Relaxed structures: R-3m BaGeF6(11-20) on P63/mmc MoTe2(0001)

3 cells of BaGeF6(11-20) on 8 of MoTe2(0001), with [0001] along [11-20]; the film is strained by +0.5% and −2.5% in the plane and +1.0% along its normal. The learned potential PET-MAD placed the film on the substrate, for up to three pairs of terminations. DFT then relaxed up to 6 Å on each side of the interface, with the rest of the substrate held and the rest of the film rigid, and the same atoms of each slab alone.

The interface (15 Ba, 90 F, 15 Ge, 32 Mo and 64 Te atoms), relaxed in r2SCAN+rVV10:
216
Lattice="7.0916 0 0 0 12.2831 0 0 0 60.48" pbc="T T F"
Te 1.768 1.024 7.71
Te 5.314 1.024 7.71
Te 3.541 4.094 7.71
Te 7.087 4.094 7.71
Te 1.768 7.165 7.71
Te 5.314 7.165 7.71
Te 3.541 10.236 7.71
Te 7.087 10.236 7.71
Mo 3.539 2.048 9.499
Mo 7.085 2.048 9.499
Mo 1.766 5.119 9.499
Mo 5.312 5.119 9.499
Mo 3.539 8.19 9.499
Mo 7.085 8.19 9.499
Mo 1.766 11.26 9.499
Mo 5.312 11.26 9.499
Te 1.767 1.024 11.293
Te 5.313 1.024 11.293
Te 3.54 4.094 11.293
Te 7.086 4.094 11.293
Te 1.767 7.165 11.293
Te 5.313 7.165 11.293
Te 3.54 10.236 11.293
Te 7.086 10.236 11.293
Te 0 2.047 14.771
Te 3.546 2.047 14.771
Te 1.773 5.118 14.771
Te 5.319 5.118 14.771
Te 0 8.189 14.771
Te 3.546 8.189 14.771
Te 1.773 11.259 14.771
Te 5.319 11.259 14.771
Mo 1.773 1.024 16.566
Mo 5.319 1.024 16.566
Mo 0 4.094 16.566
Mo 3.546 4.094 16.566
Mo 1.773 7.165 16.566
Mo 5.319 7.165 16.566
Mo 0 10.236 16.566
Mo 3.546 10.236 16.566
Te 0 2.047 18.362
Te 3.546 2.047 18.362
Te 1.773 5.118 18.362
Te 5.319 5.118 18.362
Te 0 8.189 18.362
Te 3.546 8.189 18.362
Te 1.773 11.259 18.362
Te 5.319 11.259 18.362
Te 1.773 1.024 21.891
Te 5.319 1.024 21.891
Te 0 4.094 21.891
Te 3.546 4.094 21.891
Te 1.773 7.165 21.891
Te 5.319 7.165 21.891
Te 0 10.236 21.891
Te 3.546 10.236 21.891
Mo 0 2.047 23.686
Mo 3.546 2.047 23.686
Mo 1.773 5.118 23.686
Mo 5.319 5.118 23.686
Mo 0 8.189 23.686
Mo 3.546 8.189 23.686
Mo 1.773 11.259 23.686
Mo 5.319 11.259 23.686
Te 1.773 1.024 25.481
Te 5.319 1.024 25.481
Te 0 4.094 25.481
Te 3.546 4.094 25.481
Te 1.773 7.165 25.481
Te 5.319 7.165 25.481
Te 0 10.236 25.481
Te 3.546 10.236 25.481
Te 3.547 2.038 28.985
Te 7.088 2.044 28.992
Te 1.76 5.129 28.968
Te 5.308 5.125 28.961
Te 3.527 8.212 28.98
Te 7.08 8.209 28.98
Te 1.771 11.265 29.004
Te 5.311 11.268 29.005
Mo 1.776 1.033 30.788
Mo 5.317 1.03 30.799
Mo 3.537 4.098 30.752
Mo 7.078 4.107 30.764
Mo 1.758 7.175 30.771
Mo 5.298 7.173 30.754
Mo 3.542 10.243 30.803
Mo 7.084 10.245 30.792
Te 1.768 5.119 32.538
Te 5.293 5.134 32.545
Te 0.01 2.075 32.566
Te 3.543 2.075 32.579
Te 3.537 8.174 32.563
Te 7.06 8.183 32.562
Te 1.763 11.27 32.594
Te 5.322 11.263 32.594
F 1.639 8.274 35.43
F 3.901 0.062 35.465
F 6.205 1.331 35.54
F 6.389 4.137 35.475
F 3.925 9.593 35.56
F 1.544 5.536 35.653
F 1.462 3.255 36.615
F 3.823 7.343 36.561
F 6.112 11.408 36.6
Ge 5.067 0.613 36.691
Ge 0.397 4.726 36.734
Ge 2.775 8.83 36.676
Ba 1.528 0.638 36.795
F 4.048 2.113 36.8
Ba 3.942 4.731 36.807
F 6.408 6.188 36.829
Ba 6.319 8.812 36.792
F 1.72 10.309 36.814
F 1.696 8.046 37.911
F 6.155 1.197 38.024
F 6.403 3.935 37.953
F 3.839 9.396 38.032
F 3.995 12.16 37.953
F 1.442 5.282 38.106
F 1.663 2.026 39.156
F 3.821 3.433 39.191
F 4.034 6.119 39.152
F 6.194 7.529 39.195
F 6.396 10.214 39.152
F 1.455 11.63 39.193
F 3.809 1.245 40.373
Ge 2.748 2.692 40.432
Ba 6.295 2.674 40.394
F 6.176 5.336 40.375
Ba 1.573 6.776 40.395
Ge 5.116 6.784 40.431
F 1.451 9.433 40.376
Ge 0.386 10.879 40.431
Ba 3.932 10.867 40.384
F 6.401 0.029 40.466
F 1.675 4.125 40.484
F 4.044 8.219 40.476
F 1.673 1.968 41.679
F 3.86 3.36 41.679
F 4.037 6.062 41.679
F 6.224 7.454 41.679
F 6.401 10.157 41.679
F 1.496 11.548 41.679
F 6.222 1.313 42.831
F 6.4 4.017 42.832
F 1.495 5.407 42.831
F 1.672 8.111 42.832
F 3.858 9.501 42.831
F 4.036 12.205 42.832
Ba 1.584 0.619 44.091
Ge 5.13 0.617 44.091
F 4.069 2.051 44.09
F 1.465 3.278 44.088
Ge 0.402 4.711 44.091
Ba 3.948 4.713 44.091
F 6.433 6.145 44.09
F 3.829 7.372 44.088
Ge 2.766 8.806 44.091
Ba 6.312 8.808 44.091
F 1.705 10.24 44.09
F 6.193 11.466 44.088
F 6.224 1.312 45.35
F 1.496 5.407 45.35
F 3.86 9.501 45.35
F 6.401 4.015 45.351
F 1.673 8.11 45.351
F 4.037 12.204 45.351
F 1.672 1.969 46.503
F 3.858 3.36 46.502
F 4.036 6.064 46.503
F 6.222 7.454 46.502
F 6.4 10.158 46.503
F 1.495 11.549 46.502
Ge 2.767 2.662 47.746
Ge 5.131 6.756 47.746
Ge 0.403 10.85 47.746
F 6.431 0.011 47.769
F 3.837 1.221 47.759
Ba 6.312 2.665 47.816
F 1.703 4.106 47.769
F 6.201 5.316 47.759
Ba 1.584 6.76 47.816
F 4.067 8.2 47.769
F 1.473 9.41 47.759
Ba 3.948 10.854 47.816
F 1.688 1.959 49.008
F 3.848 3.358 49.009
F 4.051 6.053 49.008
F 6.212 7.453 49.009
F 6.415 10.148 49.008
F 1.484 11.547 49.009
F 6.208 1.291 50.249
F 6.422 4.058 50.24
F 1.48 5.385 50.249
F 1.694 8.152 50.24
F 3.844 9.479 50.249
F 4.058 12.246 50.24
Ba 1.584 0.618 51.382
Ba 3.948 4.712 51.382
Ba 6.312 8.807 51.382
F 4.097 2.115 51.54
F 1.44 3.218 51.527
F 6.461 6.209 51.54
F 3.804 7.312 51.527
F 1.733 10.303 51.54
F 6.168 11.407 51.527
Ge 5.132 0.619 51.557
Ge 0.404 4.713 51.557
Ge 2.768 8.808 51.557
F 6.285 1.253 52.745
F 6.339 4.069 52.737
F 1.557 5.347 52.745
F 1.611 8.163 52.737
F 3.921 9.441 52.745
F 3.975 12.258 52.737

The strained slab of R-3m BaGeF6(11-20) alone (15 Ba, 90 F and 15 Ge atoms), relaxed in r2SCAN+rVV10:
120
Lattice="7.0916 0 0 0 12.2831 0 0 0 30.72" pbc="T T F"
F 6.281 1.243 6.702
F 6.337 4.058 6.73
F 1.553 5.338 6.703
F 1.61 8.152 6.73
F 3.918 9.432 6.703
F 3.973 12.246 6.729
Ge 5.128 0.626 7.899
F 4.092 2.123 7.895
Ge 0.4 4.721 7.9
F 6.456 6.217 7.895
Ge 2.764 8.816 7.9
F 1.73 10.311 7.893
F 1.436 3.227 7.954
F 3.799 7.321 7.952
F 6.165 11.415 7.954
Ba 1.581 0.624 8.075
Ba 3.944 4.718 8.075
Ba 6.309 8.812 8.075
F 6.203 1.318 9.198
F 6.417 4.084 9.226
F 1.476 5.41 9.198
F 1.69 8.178 9.226
F 3.84 9.506 9.198
F 4.053 12.272 9.224
F 3.844 3.351 10.44
F 6.208 7.446 10.441
F 1.481 11.54 10.44
F 1.682 1.955 10.452
F 4.047 6.048 10.453
F 6.41 10.143 10.453
Ba 6.307 2.67 11.642
Ba 1.579 6.765 11.641
Ba 3.943 10.859 11.642
F 6.426 0.014 11.677
F 3.833 1.226 11.709
Ge 2.763 2.664 11.709
F 1.698 4.108 11.677
F 6.197 5.319 11.707
Ge 5.127 6.759 11.709
F 4.063 8.203 11.677
F 1.47 9.414 11.707
Ge 0.399 10.853 11.709
F 1.664 1.977 12.953
F 3.852 3.369 12.952
F 4.028 6.071 12.953
F 6.215 7.463 12.952
F 6.392 10.166 12.953
F 1.488 11.557 12.952
F 6.214 1.322 14.105
F 6.392 4.026 14.105
F 1.486 5.416 14.105
F 1.664 8.12 14.105
F 3.85 9.51 14.105
F 4.028 12.214 14.105
Ba 1.575 0.628 15.364
Ge 5.122 0.626 15.364
F 4.06 2.06 15.364
F 1.457 3.287 15.362
Ge 0.394 4.72 15.364
Ba 3.939 4.722 15.364
F 6.424 6.154 15.364
F 3.821 7.381 15.362
Ge 2.758 8.815 15.364
Ba 6.303 8.817 15.364
F 1.697 10.248 15.364
F 6.185 11.475 15.362
F 6.215 1.321 16.623
F 6.392 4.024 16.624
F 1.488 5.416 16.623
F 1.664 8.118 16.624
F 3.852 9.51 16.623
F 4.028 12.213 16.624
F 1.664 1.978 17.776
F 3.85 3.369 17.776
F 4.028 6.073 17.776
F 6.214 7.463 17.776
F 6.392 10.167 17.776
F 1.486 11.557 17.776
F 6.422 0.02 19.042
F 3.829 1.23 19.032
Ge 2.759 2.67 19.019
F 1.694 4.114 19.042
F 6.193 5.324 19.032
Ge 5.123 6.765 19.019
F 4.058 8.209 19.042
F 1.465 9.419 19.032
Ge 0.395 10.859 19.019
Ba 6.303 2.674 19.09
Ba 1.576 6.769 19.09
Ba 3.94 10.863 19.09
F 1.679 1.968 20.281
F 3.839 3.367 20.283
F 4.043 6.062 20.281
F 6.203 7.462 20.283
F 6.407 10.157 20.281
F 1.476 11.556 20.283
F 6.199 1.3 21.522
F 6.413 4.067 21.514
F 1.472 5.394 21.522
F 1.685 8.161 21.514
F 3.836 9.488 21.522
F 4.049 12.255 21.514
Ba 1.576 0.627 22.655
Ba 3.939 4.721 22.655
Ba 6.303 8.816 22.655
Ge 5.123 0.628 22.831
F 4.089 2.123 22.813
F 1.431 3.227 22.8
Ge 0.395 4.722 22.831
F 6.453 6.218 22.813
F 3.795 7.321 22.8
Ge 2.759 8.817 22.831
F 1.725 10.312 22.813
F 6.159 11.416 22.8
F 6.277 1.262 24.018
F 6.33 4.078 24.01
F 1.549 5.356 24.018
F 1.602 8.172 24.01
F 3.913 9.45 24.018
F 3.966 12.266 24.01
